Relaxed surfaces of GaInP2 (I-42d)

Miller indices refer to the conventional cell with roughly a = 5.7 Å, c = 11.3 Å. A slab's termination, or an adsorbate's site, needn't be the most stable one. Unless it was free, the lattice is the bulk crystal's, which may come from another functional.

A (103) slab (16 Ga, 16 In and 32 P atoms), relaxed in r2SCAN+rVV10:
64
Lattice="5.6732 0 0 0 20.3962 0 0 0 26.8455" pbc="T T F"
P 5.162 8.253 7.65
P 0.994 2.575 7.661
P 4.334 12.462 7.88
Ga 1.946 0.47 8.224
Ga 5.607 10.532 8.259
P 4.236 16.8 8.426
In 2.173 4.606 8.525
In 5.501 14.611 8.662
P 1.006 7.016 8.829
In 0.139 18.814 8.931
P 4.086 0.417 9.237
In 3.103 8.451 9.275
Ga 5.392 2.365 9.643
P 1.74 10.563 9.655
Ga 3.093 12.463 9.909
P 4.205 4.404 10.153
P 1.815 14.429 10.238
Ga 3.101 16.459 10.498
Ga 5.592 6.276 10.834
P 1.523 18.179 11.037
In 2.807 20.319 11.379
P 4.277 8.062 11.464
P 1.13 1.92 11.608
In 0.159 10.096 11.649
P 4.289 12.088 11.93
In 2.731 3.815 12.18
In 0.247 14.035 12.271
P 4.414 16.084 12.479
P 1.369 5.905 12.657
Ga 0.168 17.892 12.936
Ga 2.798 7.716 13.248
P 4.499 19.874 13.224
Ga 5.635 1.486 13.598
P 1.662 9.725 13.622
Ga 3.005 11.706 13.91
P 4.205 3.298 14.188
P 1.578 13.514 14.366
In 3.084 15.564 14.574
In 5.567 5.387 14.666
P 1.452 17.511 14.915
P 3.967 7.283 15.238
In 2.995 19.503 15.196
P 1.44 1.141 15.381
In 5.643 9.279 15.466
P 4.36 11.42 15.809
Ga 2.755 2.926 16.012
Ga 0.264 13.139 16.347
P 4.652 15.169 16.608
P 1.369 4.798 16.693
Ga 0.256 17.136 16.937
Ga 2.556 6.837 17.202
P 4.576 19.035 17.191
In 0.267 0.752 17.571
P 1.249 8.785 17.608
In 2.975 10.784 17.915
P 3.843 2.187 18.016
In 2.665 14.987 18.184
In 5.01 4.596 18.321
P 1.399 12.799 18.419
Ga 4.783 8.733 18.621
Ga 2.771 19.067 18.587
P 1.497 17.137 18.966
P 2.326 0.95 19.196
P 3.831 6.628 19.184
